Relaxed crystal structures

CoCO3 (R-3c), relaxed in r2SCAN+U+rVV10:
{"group": "R-3c", "cell": {"a": 4.663, "c": 14.739}, "sites": [["Co", "6b", 0, 0, 0], ["C", "6a", 0, 0, 0.25], ["O", "18e", 0.2755, 0, 0.25]]}

Co(OH)F (Pmn21), relaxed in r2SCAN+U+rVV10:
{"group": "Pmn2_1", "cell": {"a": 3.126, "b": 4.482, "c": 5.132}, "sites": [["Co", "2a", 0, 0.27, 0], ["O", "2a", 0, 0.489, 0.3527], ["F", "2a", 0, 0.002, 0.6596], ["H", "2a", 0, 0.3157, 0.468]]}

Co2(PO4)F (I41/amd), relaxed in r2SCAN+U+rVV10:
{"group": "I4_1/amd", "origin": 2, "cell": {"a": 5.34, "c": 12.666}, "sites": [["Co", "8c", 0, 0, 0], ["P", "4b", 0, 0.25, 0.375], ["F", "4a", 0, 0.75, 0.125], ["O", "16h", 0, 0.4893, 0.3067]]}

Co2O(SO4) (I41/amd), relaxed in r2SCAN+U+rVV10:
{"group": "I4_1/amd", "origin": 2, "cell": {"a": 5.531, "c": 11.732}, "sites": [["Co", "8c", 0, 0, 0], ["S", "4b", 0, 0.25, 0.375], ["O", "4a", 0, 0.75, 0.125], ["O", "16h", 0, 0.4711, 0.3044]]}

Co2(AsO4)F (I41/amd), relaxed in r2SCAN+U+rVV10:
{"group": "I4_1/amd", "origin": 2, "cell": {"a": 5.524, "c": 12.768}, "sites": [["Co", "8c", 0, 0, 0], ["As", "4b", 0, 0.25, 0.375], ["F", "4a", 0, 0.75, 0.125], ["O", "16h", 0, 0.5034, 0.3011]]}

CoSO4·H2O (C2/c), relaxed in r2SCAN+U+rVV10:
{"group": "C2/c", "cell": {"a": 6.89, "b": 7.631, "c": 7.492, "beta": 118.35}, "sites": [["Co", "4b", 0, 0.5, 0], ["S", "4e", 0, 0.1553, 0.25], ["O", "8f", 0.1709, 0.0453, 0.4069], ["O", "8f", 0.1046, 0.2689, 0.1575], ["O", "4e", 0, 0.6384, 0.25], ["H", "8f", 0.1317, 0.7137, 0.2965]]}

Co2(PO4)Cl (I41/amd), relaxed in r2SCAN+U+rVV10:
{"group": "I4_1/amd", "origin": 2, "cell": {"a": 5.302, "c": 14.597}, "sites": [["Co", "8c", 0, 0, 0], ["P", "4b", 0, 0.25, 0.375], ["Cl", "4a", 0, 0.75, 0.125], ["O", "16h", 0, 0.4879, 0.3126]]}

Co2(PO4)F (C2/m), relaxed in r2SCAN+U+rVV10:
{"group": "C2/m", "cell": {"a": 8.684, "b": 6.169, "c": 8.569, "beta": 119.83}, "sites": [["Co", "4e", 0.25, 0.25, 0], ["Co", "4i", 0.1128, 0, 0.2975], ["P", "4i", 0.6249, 0, 0.2561], ["F", "4i", 0.1811, 0, 0.1095], ["O", "4i", 0.7081, 0, 0.1329], ["O", "4i", 0.7739, 0, 0.449], ["O", "8j", 1.0068, 0.2951, 0.2157]]}

Co2(PO4)F (C2/c), relaxed in r2SCAN+U+rVV10:
{"group": "C2/c", "cell": {"a": 6.227, "b": 8.241, "c": 7.194, "beta": 112.59}, "sites": [["Co", "4b", 0, 0.5, 0], ["Co", "4e", 0, 0.8516, 0.25], ["P", "4e", 0, 0.1854, 0.25], ["F", "4e", 0, 0.6096, 0.25], ["O", "8f", 0.1559, 0.0676, 0.4142], ["O", "8f", 0.1402, 0.2934, 0.162]]}
